Relaxed structures from a DFT study of these cases:
- a single Cu adatom on bare β-Si3N4(0001)
- a 2-atom Cu cluster on bare β-Si3N4(0001)
- a 3-atom Cu cluster on bare β-Si3N4(0001)
- a 4-atom Cu cluster on bare β-Si3N4(0001)
- a 5-atom Cu cluster on bare β-Si3N4(0001)
- a 6-atom Cu cluster on bare β-Si3N4(0001)

They can include metastable forms and reference structures, such as a clean host or a free molecule. Learned potentials proposed many of the starting structures, and made any amorphous part.

A slab (Cu2H18N60Si45), relaxed in r2SCAN+rVV10 with the first 60 atoms held:
125
Lattice="13.1581 0 0 -6.5791 11.3953 0 0 0 25.8" pbc="T T F"
H 10.907 0.976 2
H 6.859 1.36 2
H 1.971 1.461 2
H 4.328 4.775 2
H 0.28 5.159 2
H 8.55 5.26 2
H -2.251 8.573 2
H 6.859 8.957 2
H 1.971 9.058 2
H 4.547 1.866 2.36
H -0.658 2.726 2.36
H 9.269 3.005 2.36
H -2.032 5.664 2.36
H 5.922 6.525 2.36
H 2.69 6.803 2.36
H 4.547 9.463 2.36
H -0.657 10.323 2.36
H -3.889 10.601 2.36
N 8.772 0 3.197
Si 10.487 0.212 3.197
Si 7.731 1.379 3.197
Si 1.52 2.207 3.197
N -0.204 2.392 3.197
N 4.609 2.426 3.197
N 8.752 2.779 3.197
N 2.193 3.798 3.197
Si 3.908 4.011 3.197
Si 1.152 5.177 3.197
Si 8.099 6.006 3.197
N -1.97 6.225 3.197
N 6.376 6.19 3.197
N 2.173 6.577 3.197
N -4.386 7.597 3.197
Si -2.672 7.809 3.197
Si 7.731 8.975 3.197
Si 1.52 9.804 3.197
N -0.204 9.989 3.197
N 4.609 10.023 3.197
N -4.406 10.375 3.197
N 4.386 0 4.649
N 10.985 1.02 4.649
N 1.97 1.372 4.649
N 6.782 1.406 4.649
Si 5.059 1.591 4.649
Si -1.152 2.42 4.649
Si 9.251 3.586 4.649
N -2.193 3.798 4.649
N 4.406 4.818 4.649
N 0.203 5.205 4.649
N 8.549 5.171 4.649
Si -1.52 5.39 4.649
Si 5.427 6.218 4.649
Si 2.672 7.384 4.649
N 4.386 7.597 4.649
N -2.173 8.617 4.649
N 1.97 8.969 4.649
N 6.782 9.003 4.649
Si 5.059 9.188 4.649
Si -1.152 10.017 4.649
Si -3.908 11.183 4.649
Si 10.505 0.186 6.079
Si 7.755 1.388 6.071
Si 1.479 2.2 6.075
N -0.243 2.365 6.124
N 4.66 2.417 6.115
N 8.739 2.824 6.117
N 2.198 3.787 6.12
Si 3.93 3.977 6.072
Si 1.18 5.19 6.059
Si 8.069 6.005 6.071
N 6.346 6.138 6.116
N -1.918 6.225 6.124
N 2.176 6.596 6.107
N 8.757 7.592 6.097
Si -2.678 7.786 6.059
Si 7.743 9.001 6.071
Si 1.497 9.79 6.123
N -0.228 9.967 6.106
N 4.664 10.015 6.115
N -4.43 10.419 6.109
N 2.206 11.387 6.115
N 6.817 1.287 7.536
N 2.011 1.419 7.541
N 0.256 5.116 7.535
N -2.331 8.685 7.476
N 6.82 8.919 7.55
N 4.382 0.012 7.581
N 10.891 1.033 7.561
Si 5.102 1.572 7.63
Si 9.244 3.611 7.644
N -2.189 3.832 7.64
N 4.329 4.812 7.554
N 8.639 5.263 7.552
Si -1.47 5.404 7.637
Si 5.413 6.193 7.637
Si 2.69 7.429 7.585
N 4.401 7.589 7.59
N 1.989 9.002 7.571
Si 5.083 9.182 7.639
Si -1.185 10.018 7.589
Si -3.903 11.197 7.627
Si -1.188 2.409 7.653
Si 7.971 1.427 8.776
Si 1.335 2.301 8.808
Si 3.903 3.737 8.793
Si 1.396 5.151 8.774
Si 7.921 6.172 8.785
Si -2.671 7.725 8.844
Si -5.202 9.064 8.795
Si 3.808 11.346 8.792
N -0.241 2.406 9.048
N 8.717 2.825 9.024
N 6.343 6.171 9.04
N -1.73 6.369 9.034
N 2.276 6.492 9.001
N -0.287 9.804 9.004
N 4.652 10.003 9.033
N -4.389 10.42 9.043
N 4.686 2.371 9.051
Si 1.406 9.693 9.161
N 2.224 3.727 9.273
N -4.368 7.601 9.26
N 2.155 11.373 9.254
Cu -0.545 7.962 9.536
Cu 1.94 7.887 10.278

A slab (Cu2H18N60Si45, net moment 2 μB), relaxed in r2SCAN+rVV10 with the first 60 atoms held:
125
Lattice="13.1581 0 0 -6.5791 11.3953 0 0 0 25.8" pbc="T T F"
H 10.907 0.976 2
H 6.859 1.36 2
H 1.971 1.461 2
H 4.328 4.775 2
H 0.28 5.159 2
H 8.55 5.26 2
H -2.251 8.573 2
H 6.859 8.957 2
H 1.971 9.058 2
H 4.547 1.866 2.36
H -0.658 2.726 2.36
H 9.269 3.005 2.36
H -2.032 5.664 2.36
H 5.922 6.525 2.36
H 2.69 6.803 2.36
H 4.547 9.463 2.36
H -0.657 10.323 2.36
H -3.889 10.601 2.36
N 8.772 0 3.197
Si 10.487 0.212 3.197
Si 7.731 1.379 3.197
Si 1.52 2.207 3.197
N -0.204 2.392 3.197
N 4.609 2.426 3.197
N 8.752 2.779 3.197
N 2.193 3.798 3.197
Si 3.908 4.011 3.197
Si 1.152 5.177 3.197
Si 8.099 6.006 3.197
N -1.97 6.225 3.197
N 6.376 6.19 3.197
N 2.173 6.577 3.197
N -4.386 7.597 3.197
Si -2.672 7.809 3.197
Si 7.731 8.975 3.197
Si 1.52 9.804 3.197
N -0.204 9.989 3.197
N 4.609 10.023 3.197
N -4.406 10.375 3.197
N 4.386 0 4.649
N 10.985 1.02 4.649
N 1.97 1.372 4.649
N 6.782 1.406 4.649
Si 5.059 1.591 4.649
Si -1.152 2.42 4.649
Si 9.251 3.586 4.649
N -2.193 3.798 4.649
N 4.406 4.818 4.649
N 0.203 5.205 4.649
N 8.549 5.171 4.649
Si -1.52 5.39 4.649
Si 5.427 6.218 4.649
Si 2.672 7.384 4.649
N 4.386 7.597 4.649
N -2.173 8.617 4.649
N 1.97 8.969 4.649
N 6.782 9.003 4.649
Si 5.059 9.188 4.649
Si -1.152 10.017 4.649
Si -3.908 11.183 4.649
N 8.782 0.017 6.11
Si 10.513 0.185 6.075
Si 7.746 1.407 6.072
Si 1.489 2.203 6.077
N -0.236 2.351 6.116
N 4.661 2.419 6.118
N 8.726 2.828 6.117
N 2.191 3.788 6.109
Si 3.913 3.986 6.071
Si 1.163 5.194 6.093
Si 8.071 6.015 6.07
N -1.957 6.219 6.099
N 6.345 6.152 6.114
N 2.162 6.612 6.112
N 8.759 7.608 6.112
Si -2.672 7.795 6.101
Si 7.741 9.012 6.078
Si 1.503 9.826 6.056
N -0.223 9.964 6.114
N 4.662 10.013 6.119
N -4.418 10.428 6.122
N 4.286 4.854 7.54
N 0.216 5.126 7.521
N 8.619 5.251 7.542
N 2.101 9.075 7.488
N 10.912 1.03 7.556
N 6.82 1.298 7.558
N 2.018 1.447 7.562
Si 5.082 1.585 7.644
Si -1.169 2.416 7.636
Si 9.237 3.622 7.632
N 10.953 3.797 7.593
Si -1.504 5.37 7.561
Si 5.411 6.193 7.639
Si 2.666 7.413 7.606
N 4.381 7.583 7.624
N -2.244 8.605 7.558
N 6.812 8.926 7.554
Si 5.081 9.167 7.646
Si -1.186 9.973 7.611
N -2.176 11.388 7.628
Si -3.908 11.209 7.655
Si 7.966 1.471 8.791
Si 1.347 2.411 8.794
Si 3.843 3.785 8.776
Si 7.917 6.185 8.774
Si -5.189 9.039 8.799
Si 1.431 9.904 8.811
Si 3.881 11.373 8.8
N -0.243 2.424 9.047
N 4.65 2.424 9.03
N 8.768 2.83 9.045
Si 1.117 5.288 9.027
N 6.337 6.135 9.034
N -1.897 6.236 9.003
N 1.934 6.755 9.002
N -0.197 9.785 9.009
N -4.403 10.413 9.045
Si -2.588 7.793 9.081
N 4.624 9.98 9.053
N 2.191 3.85 9.246
N 8.774 0.002 9.268
N 8.773 7.587 9.255
Cu 0.36 7.888 9.382
Cu -0.771 5.432 10.26

A slab (Cu2H18N60Si45), relaxed in r2SCAN+rVV10 with the first 60 atoms held:
125
Lattice="13.1581 0 0 -6.5791 11.3953 0 0 0 25.8" pbc="T T F"
H 10.907 0.976 2
H 6.859 1.36 2
H 1.971 1.461 2
H 4.328 4.775 2
H 0.28 5.159 2
H 8.55 5.26 2
H -2.251 8.573 2
H 6.859 8.957 2
H 1.971 9.058 2
H 4.547 1.866 2.36
H -0.658 2.726 2.36
H 9.269 3.005 2.36
H -2.032 5.664 2.36
H 5.922 6.525 2.36
H 2.69 6.803 2.36
H 4.547 9.463 2.36
H -0.657 10.323 2.36
H -3.889 10.601 2.36
N 8.772 0 3.197
Si 10.487 0.212 3.197
Si 7.731 1.379 3.197
Si 1.52 2.207 3.197
N -0.204 2.392 3.197
N 4.609 2.426 3.197
N 8.752 2.779 3.197
N 2.193 3.798 3.197
Si 3.908 4.011 3.197
Si 1.152 5.177 3.197
Si 8.099 6.006 3.197
N -1.97 6.225 3.197
N 6.376 6.19 3.197
N 2.173 6.577 3.197
N -4.386 7.597 3.197
Si -2.672 7.809 3.197
Si 7.731 8.975 3.197
Si 1.52 9.804 3.197
N -0.204 9.989 3.197
N 4.609 10.023 3.197
N -4.406 10.375 3.197
N 4.386 0 4.649
N 10.985 1.02 4.649
N 1.97 1.372 4.649
N 6.782 1.406 4.649
Si 5.059 1.591 4.649
Si -1.152 2.42 4.649
Si 9.251 3.586 4.649
N -2.193 3.798 4.649
N 4.406 4.818 4.649
N 0.203 5.205 4.649
N 8.549 5.171 4.649
Si -1.52 5.39 4.649
Si 5.427 6.218 4.649
Si 2.672 7.384 4.649
N 4.386 7.597 4.649
N -2.173 8.617 4.649
N 1.97 8.969 4.649
N 6.782 9.003 4.649
Si 5.059 9.188 4.649
Si -1.152 10.017 4.649
Si -3.908 11.183 4.649
Si 10.48 0.189 6.06
Si 7.743 1.405 6.071
Si 1.497 2.192 6.123
N -0.229 2.37 6.106
N 4.664 2.418 6.115
N 8.728 2.823 6.109
N 2.206 3.79 6.115
Si 3.926 3.984 6.08
Si 1.176 5.186 6.072
Si 8.058 5.998 6.076
N -1.919 6.216 6.115
N 6.336 6.163 6.124
N 2.16 6.622 6.117
N 8.777 7.585 6.123
Si -2.649 7.777 6.072
Si 7.759 8.989 6.059
Si 1.49 9.803 6.072
N -0.233 9.936 6.116
N 4.66 10.023 6.124
N -4.402 10.394 6.107
N 2.178 11.39 6.098
N 10.829 1.088 7.476
N 0.238 5.085 7.536
N 8.59 5.218 7.541
N 6.836 8.915 7.536
N 6.821 1.323 7.551
N 1.985 1.403 7.573
Si 5.083 1.585 7.639
Si -1.186 2.422 7.589
Si 9.254 3.601 7.627
N -2.198 3.811 7.58
N 4.312 4.83 7.562
Si -1.477 5.371 7.629
Si 2.664 7.41 7.645
N 4.39 7.63 7.641
N -2.25 8.61 7.554
N 2.061 9.062 7.552
Si 5.11 9.202 7.637
Si -1.165 9.992 7.637
Si -3.889 11.226 7.586
N -2.178 11.387 7.589
Si 5.391 6.207 7.654
Si 10.489 0.128 8.845
Si 7.957 1.468 8.796
Si 3.807 3.75 8.795
Si 1.391 5.226 8.778
Si 7.914 6.098 8.81
Si -2.675 7.535 8.794
Si 7.976 8.949 8.775
Si 1.343 9.972 8.786
N -0.291 2.212 9.006
N 4.649 2.404 9.033
N 8.772 2.823 9.043
N 6.337 6.203 9.049
N 2.137 6.625 9.025
N -0.236 9.97 9.04
N 4.848 10.166 9.037
N -4.301 10.29 9.004
N -1.893 6.169 9.052
Si 1.4 2.095 9.162
N 8.791 0.005 9.261
N 2.154 3.777 9.256
N 8.803 7.525 9.274
Cu 12.615 0.368 9.542
Cu 1.933 0.286 10.28

A slab (Cu2H18N60Si45), relaxed in PBEsol with the first 60 atoms held:
125
Lattice="13.1581 0 0 -6.5791 11.3953 0 0 0 25.8" pbc="T T F"
H 10.907 0.976 2
H 6.859 1.36 2
H 1.971 1.461 2
H 4.328 4.775 2
H 0.28 5.159 2
H 8.55 5.26 2
H -2.251 8.573 2
H 6.859 8.957 2
H 1.971 9.058 2
H 4.547 1.866 2.36
H -0.658 2.726 2.36
H 9.269 3.005 2.36
H -2.032 5.664 2.36
H 5.922 6.525 2.36
H 2.69 6.803 2.36
H 4.547 9.463 2.36
H -0.657 10.323 2.36
H -3.889 10.601 2.36
N 8.772 0 3.197
Si 10.487 0.212 3.197
Si 7.731 1.379 3.197
Si 1.52 2.207 3.197
N -0.204 2.392 3.197
N 4.609 2.426 3.197
N 8.752 2.779 3.197
N 2.193 3.798 3.197
Si 3.908 4.011 3.197
Si 1.152 5.177 3.197
Si 8.099 6.006 3.197
N -1.97 6.225 3.197
N 6.376 6.19 3.197
N 2.173 6.577 3.197
N -4.386 7.597 3.197
Si -2.672 7.809 3.197
Si 7.731 8.975 3.197
Si 1.52 9.804 3.197
N -0.204 9.989 3.197
N 4.609 10.023 3.197
N -4.406 10.375 3.197
N 4.386 0 4.649
N 10.985 1.02 4.649
N 1.97 1.372 4.649
N 6.782 1.406 4.649
Si 5.059 1.591 4.649
Si -1.152 2.42 4.649
Si 9.251 3.586 4.649
N -2.193 3.798 4.649
N 4.406 4.818 4.649
N 0.203 5.205 4.649
N 8.549 5.171 4.649
Si -1.52 5.39 4.649
Si 5.427 6.218 4.649
Si 2.672 7.384 4.649
N 4.386 7.597 4.649
N -2.173 8.617 4.649
N 1.97 8.969 4.649
N 6.782 9.003 4.649
Si 5.059 9.188 4.649
Si -1.152 10.017 4.649
Si -3.908 11.183 4.649
Si 10.478 0.193 6.066
Si 7.738 1.403 6.079
Si 1.502 2.189 6.13
N -0.226 2.367 6.112
N 4.666 2.42 6.122
N 8.725 2.823 6.115
N 2.207 3.789 6.127
Si 3.928 3.989 6.088
Si 1.173 5.184 6.079
Si 8.061 5.995 6.085
N -1.918 6.218 6.121
N 6.335 6.161 6.131
N 2.158 6.622 6.123
N 8.777 7.584 6.138
Si -2.649 7.781 6.081
Si 7.755 8.986 6.068
Si 1.493 9.799 6.08
N -0.232 9.932 6.122
N 4.661 10.025 6.13
N -4.405 10.394 6.114
N 2.176 11.389 6.11
N 10.817 1.103 7.483
N 0.232 5.075 7.545
N 6.828 8.907 7.544
N 6.815 1.317 7.561
N 1.994 1.404 7.586
Si -1.177 2.425 7.601
Si 9.254 3.588 7.638
N -2.197 3.812 7.592
N 4.31 4.838 7.574
N 8.597 5.213 7.552
Si -1.485 5.378 7.641
N -2.251 8.617 7.564
N 2.072 9.06 7.563
Si -1.157 9.994 7.648
Si -3.888 11.217 7.598
N -2.176 11.387 7.598
Si 5.075 1.59 7.651
Si 5.399 6.212 7.667
Si 2.664 7.399 7.657
N 4.389 7.631 7.657
Si 5.102 9.21 7.65
Si 7.958 1.463 8.809
Si 3.798 3.747 8.803
Si 1.391 5.219 8.787
Si 7.918 6.096 8.826
Si -2.679 7.536 8.806
Si 7.969 8.94 8.792
Si 1.345 9.974 8.797
Si 10.487 0.136 8.857
N -0.294 2.198 9.032
N -4.288 10.28 9.025
N 4.647 2.398 9.062
N 8.777 2.824 9.073
N -1.891 6.165 9.079
N 6.335 6.212 9.078
N 2.142 6.623 9.052
N -0.24 9.973 9.067
N 4.865 10.177 9.059
Si 1.407 2.084 9.178
N 8.793 0.003 9.297
N 2.147 3.768 9.29
N 8.804 7.521 9.314
Cu 12.628 0.355 9.522
Cu 1.92 0.26 10.279

A slab (Cu2H18N60Si45), relaxed in rev-vdW-DF2 with the first 60 atoms held:
125
Lattice="13.1581 0 0 -6.5791 11.3953 0 0 0 25.8" pbc="T T F"
H 10.907 0.976 2
H 6.859 1.36 2
H 1.971 1.461 2
H 4.328 4.775 2
H 0.28 5.159 2
H 8.55 5.26 2
H -2.251 8.573 2
H 6.859 8.957 2
H 1.971 9.058 2
H 4.547 1.866 2.36
H -0.658 2.726 2.36
H 9.269 3.005 2.36
H -2.032 5.664 2.36
H 5.922 6.525 2.36
H 2.69 6.803 2.36
H 4.547 9.463 2.36
H -0.657 10.323 2.36
H -3.889 10.601 2.36
N 8.772 0 3.197
Si 10.487 0.212 3.197
Si 7.731 1.379 3.197
Si 1.52 2.207 3.197
N -0.204 2.392 3.197
N 4.609 2.426 3.197
N 8.752 2.779 3.197
N 2.193 3.798 3.197
Si 3.908 4.011 3.197
Si 1.152 5.177 3.197
Si 8.099 6.006 3.197
N -1.97 6.225 3.197
N 6.376 6.19 3.197
N 2.173 6.577 3.197
N -4.386 7.597 3.197
Si -2.672 7.809 3.197
Si 7.731 8.975 3.197
Si 1.52 9.804 3.197
N -0.204 9.989 3.197
N 4.609 10.023 3.197
N -4.406 10.375 3.197
N 4.386 0 4.649
N 10.985 1.02 4.649
N 1.97 1.372 4.649
N 6.782 1.406 4.649
Si 5.059 1.591 4.649
Si -1.152 2.42 4.649
Si 9.251 3.586 4.649
N -2.193 3.798 4.649
N 4.406 4.818 4.649
N 0.203 5.205 4.649
N 8.549 5.171 4.649
Si -1.52 5.39 4.649
Si 5.427 6.218 4.649
Si 2.672 7.384 4.649
N 4.386 7.597 4.649
N -2.173 8.617 4.649
N 1.97 8.969 4.649
N 6.782 9.003 4.649
Si 5.059 9.188 4.649
Si -1.152 10.017 4.649
Si -3.908 11.183 4.649
Si 10.483 0.194 6.074
Si 7.739 1.404 6.085
Si 1.501 2.188 6.137
N -0.229 2.365 6.119
N 4.666 2.418 6.128
N 8.727 2.825 6.121
N 2.206 3.789 6.129
Si 3.929 3.989 6.094
Si 1.172 5.186 6.085
Si 8.061 5.995 6.09
N -1.918 6.215 6.128
N 6.335 6.162 6.136
N 2.159 6.624 6.13
N 8.777 7.585 6.138
Si -2.648 7.78 6.086
Si 7.753 8.988 6.075
Si 1.492 9.8 6.085
N -0.234 9.935 6.129
N 4.663 10.024 6.136
N -4.406 10.398 6.119
N 2.178 11.391 6.11
N 10.824 1.092 7.503
N 6.818 1.322 7.572
N 1.99 1.407 7.601
Si -1.177 2.42 7.615
Si 9.252 3.593 7.648
N -2.197 3.81 7.602
N 4.314 4.834 7.584
N 0.237 5.081 7.559
N 8.59 5.215 7.564
N -2.25 8.611 7.575
N 6.832 8.911 7.558
N 2.061 9.063 7.575
Si -3.893 11.219 7.608
N -2.178 11.387 7.607
Si 5.079 1.59 7.66
Si -1.481 5.377 7.652
Si 5.398 6.21 7.674
Si 2.661 7.407 7.667
N 4.388 7.63 7.66
Si 5.105 9.208 7.661
Si -1.162 9.99 7.658
Si 7.94 1.469 8.843
Si 3.816 3.761 8.837
Si 1.38 5.232 8.821
Si -2.668 7.546 8.841
Si 7.958 8.946 8.825
Si 1.341 9.957 8.833
Si 10.483 0.134 8.884
Si 7.92 6.083 8.859
N -4.29 10.284 9.041
N -0.287 2.207 9.05
N 4.651 2.397 9.077
N 8.778 2.825 9.087
N -1.893 6.161 9.095
N 6.333 6.216 9.091
N 2.142 6.633 9.07
N -0.249 9.973 9.085
N 4.842 10.16 9.079
Si 1.413 2.093 9.2
N 8.783 0.003 9.312
N 2.156 3.78 9.304
N 8.805 7.522 9.326
Cu 12.619 0.359 9.598
Cu 1.956 0.28 10.341

A slab (Cu3H18N60Si45, net moment 3 μB), relaxed in r2SCAN+rVV10 with the first 60 atoms held:
126
Lattice="13.1581 0 0 -6.5791 11.3953 0 0 0 25.8" pbc="T T F"
H 10.907 0.976 2
H 6.859 1.36 2
H 1.971 1.461 2
H 4.328 4.775 2
H 0.28 5.159 2
H 8.55 5.26 2
H -2.251 8.573 2
H 6.859 8.957 2
H 1.971 9.058 2
H 4.547 1.866 2.36
H -0.658 2.726 2.36
H 9.269 3.005 2.36
H -2.032 5.664 2.36
H 5.922 6.525 2.36
H 2.69 6.803 2.36
H 4.547 9.463 2.36
H -0.657 10.323 2.36
H -3.889 10.601 2.36
N 8.772 0 3.197
Si 10.487 0.212 3.197
Si 7.731 1.379 3.197
Si 1.52 2.207 3.197
N -0.204 2.392 3.197
N 4.609 2.426 3.197
N 8.752 2.779 3.197
N 2.193 3.798 3.197
Si 3.908 4.011 3.197
Si 1.152 5.177 3.197
Si 8.099 6.006 3.197
N -1.97 6.225 3.197
N 6.376 6.19 3.197
N 2.173 6.577 3.197
N -4.386 7.597 3.197
Si -2.672 7.809 3.197
Si 7.731 8.975 3.197
Si 1.52 9.804 3.197
N -0.204 9.989 3.197
N 4.609 10.023 3.197
N -4.406 10.375 3.197
N 4.386 0 4.649
N 10.985 1.02 4.649
N 1.97 1.372 4.649
N 6.782 1.406 4.649
Si 5.059 1.591 4.649
Si -1.152 2.42 4.649
Si 9.251 3.586 4.649
N -2.193 3.798 4.649
N 4.406 4.818 4.649
N 0.203 5.205 4.649
N 8.549 5.171 4.649
Si -1.52 5.39 4.649
Si 5.427 6.218 4.649
Si 2.672 7.384 4.649
N 4.386 7.597 4.649
N -2.173 8.617 4.649
N 1.97 8.969 4.649
N 6.782 9.003 4.649
Si 5.059 9.188 4.649
Si -1.152 10.017 4.649
Si -3.908 11.183 4.649
Si 10.504 0.181 6.075
Si 7.742 1.395 6.074
Si 1.483 2.208 6.075
N -0.239 2.352 6.117
N 4.656 2.43 6.108
N 8.725 2.818 6.108
N 2.188 3.796 6.124
Si 3.916 3.993 6.074
Si 1.163 5.2 6.096
Si 8.079 6.007 6.074
N 6.355 6.147 6.108
N -1.952 6.209 6.104
N 2.178 6.601 6.104
N -4.386 7.603 6.124
Si -2.657 7.788 6.096
Si 7.75 9.007 6.075
Si 1.494 9.802 6.096
N -0.227 9.981 6.104
N 4.661 10.012 6.117
N -4.423 10.426 6.117
N 2.198 11.393 6.124
N 6.801 1.304 7.545
N 4.307 4.853 7.545
N 0.22 5.176 7.549
N 8.628 5.238 7.545
N -2.207 8.617 7.549
N 1.986 8.998 7.549
N 4.363 0.029 7.57
N 10.904 1.001 7.559
N 1.994 1.452 7.559
Si 5.073 1.604 7.633
Si -1.182 2.38 7.64
Si 9.232 3.591 7.633
N 10.951 3.765 7.57
Si -1.518 5.333 7.567
Si 5.432 6.2 7.633
Si 2.719 7.414 7.567
N 4.422 7.602 7.57
N 6.839 8.943 7.559
Si 5.108 9.182 7.64
Si -1.202 10.043 7.567
Si -3.927 11.229 7.64
Si 7.963 1.402 8.78
Si 1.317 2.395 8.801
Si 3.812 3.798 8.78
Si 7.962 6.195 8.78
Si -5.164 9.058 8.801
Si 3.846 11.338 8.801
N -0.266 2.394 9.05
N 4.606 2.426 9.021
N 8.754 2.776 9.021
Si 1.157 5.304 9.016
N -2.021 6.143 8.989
N 6.377 6.193 9.021
N 2.269 6.574 8.989
Si -2.564 7.742 9.015
Si 1.407 9.745 9.016
N 4.639 9.968 9.05
N -0.249 10.073 8.989
N -4.374 10.429 9.05
N 2.154 3.833 9.27
N -4.337 7.614 9.27
N 2.183 11.344 9.27
Cu -0.608 6.315 10.23
Cu 1.413 7.711 10.23
Cu -0.805 8.764 10.229

A slab (Cu3H18N60Si45, net moment 3 μB), relaxed in r2SCAN+rVV10 with the first 60 atoms held:
126
Lattice="13.1581 0 0 -6.5791 11.3953 0 0 0 25.8" pbc="T T F"
H 10.907 0.976 2
H 6.859 1.36 2
H 1.971 1.461 2
H 4.328 4.775 2
H 0.28 5.159 2
H 8.55 5.26 2
H -2.251 8.573 2
H 6.859 8.957 2
H 1.971 9.058 2
H 4.547 1.866 2.36
H -0.658 2.726 2.36
H 9.269 3.005 2.36
H -2.032 5.664 2.36
H 5.922 6.525 2.36
H 2.69 6.803 2.36
H 4.547 9.463 2.36
H -0.657 10.323 2.36
H -3.889 10.601 2.36
N 8.772 0 3.197
Si 10.487 0.212 3.197
Si 7.731 1.379 3.197
Si 1.52 2.207 3.197
N -0.204 2.392 3.197
N 4.609 2.426 3.197
N 8.752 2.779 3.197
N 2.193 3.798 3.197
Si 3.908 4.011 3.197
Si 1.152 5.177 3.197
Si 8.099 6.006 3.197
N -1.97 6.225 3.197
N 6.376 6.19 3.197
N 2.173 6.577 3.197
N -4.386 7.597 3.197
Si -2.672 7.809 3.197
Si 7.731 8.975 3.197
Si 1.52 9.804 3.197
N -0.204 9.989 3.197
N 4.609 10.023 3.197
N -4.406 10.375 3.197
N 4.386 0 4.649
N 10.985 1.02 4.649
N 1.97 1.372 4.649
N 6.782 1.406 4.649
Si 5.059 1.591 4.649
Si -1.152 2.42 4.649
Si 9.251 3.586 4.649
N -2.193 3.798 4.649
N 4.406 4.818 4.649
N 0.203 5.205 4.649
N 8.549 5.171 4.649
Si -1.52 5.39 4.649
Si 5.427 6.218 4.649
Si 2.672 7.384 4.649
N 4.386 7.597 4.649
N -2.173 8.617 4.649
N 1.97 8.969 4.649
N 6.782 9.003 4.649
Si 5.059 9.188 4.649
Si -1.152 10.017 4.649
Si -3.908 11.183 4.649
Si 10.504 0.181 6.075
Si 7.741 1.395 6.074
Si 1.483 2.208 6.075
N -0.239 2.352 6.117
N 4.656 2.43 6.108
N 8.725 2.817 6.108
N 2.188 3.795 6.124
Si 3.916 3.993 6.074
Si 1.163 5.2 6.096
Si 8.079 6.007 6.074
N 6.356 6.148 6.108
N -1.952 6.209 6.104
N 2.178 6.601 6.104
N -4.386 7.603 6.124
Si -2.658 7.788 6.096
Si 7.75 9.007 6.075
Si 1.494 9.803 6.096
N -0.227 9.981 6.104
N 4.661 10.012 6.117
N -4.423 10.427 6.117
N 2.198 11.393 6.124
N 6.801 1.303 7.545
N 4.308 4.853 7.545
N 0.22 5.178 7.55
N 8.628 5.238 7.545
N -2.207 8.616 7.549
N 1.986 8.998 7.549
N 4.363 0.029 7.571
N 10.904 1.001 7.559
N 1.994 1.452 7.559
Si 5.073 1.605 7.633
Si -1.182 2.38 7.64
Si 9.232 3.591 7.633
N 10.951 3.765 7.571
Si -1.518 5.333 7.567
Si 5.432 6.199 7.633
Si 2.72 7.414 7.566
N 4.423 7.602 7.569
N 6.839 8.943 7.559
Si 5.109 9.182 7.64
Si -1.202 10.043 7.567
Si -3.927 11.229 7.64
Si 7.963 1.402 8.779
Si 1.317 2.396 8.801
Si 3.812 3.799 8.78
Si 7.962 6.195 8.78
Si -5.164 9.058 8.801
Si 3.846 11.338 8.801
N -0.266 2.395 9.05
N 4.606 2.426 9.022
N 8.754 2.776 9.021
Si 1.158 5.305 9.015
N -2.022 6.143 8.989
N 6.377 6.194 9.022
N 2.271 6.574 8.988
Si -2.566 7.741 9.013
Si 1.407 9.744 9.016
N 4.638 9.967 9.05
N -0.25 10.072 8.99
N -4.373 10.429 9.05
N 2.154 3.834 9.271
N -4.337 7.614 9.27
N 2.182 11.343 9.27
Cu -0.609 6.314 10.23
Cu 1.413 7.71 10.229
Cu -0.806 8.761 10.227
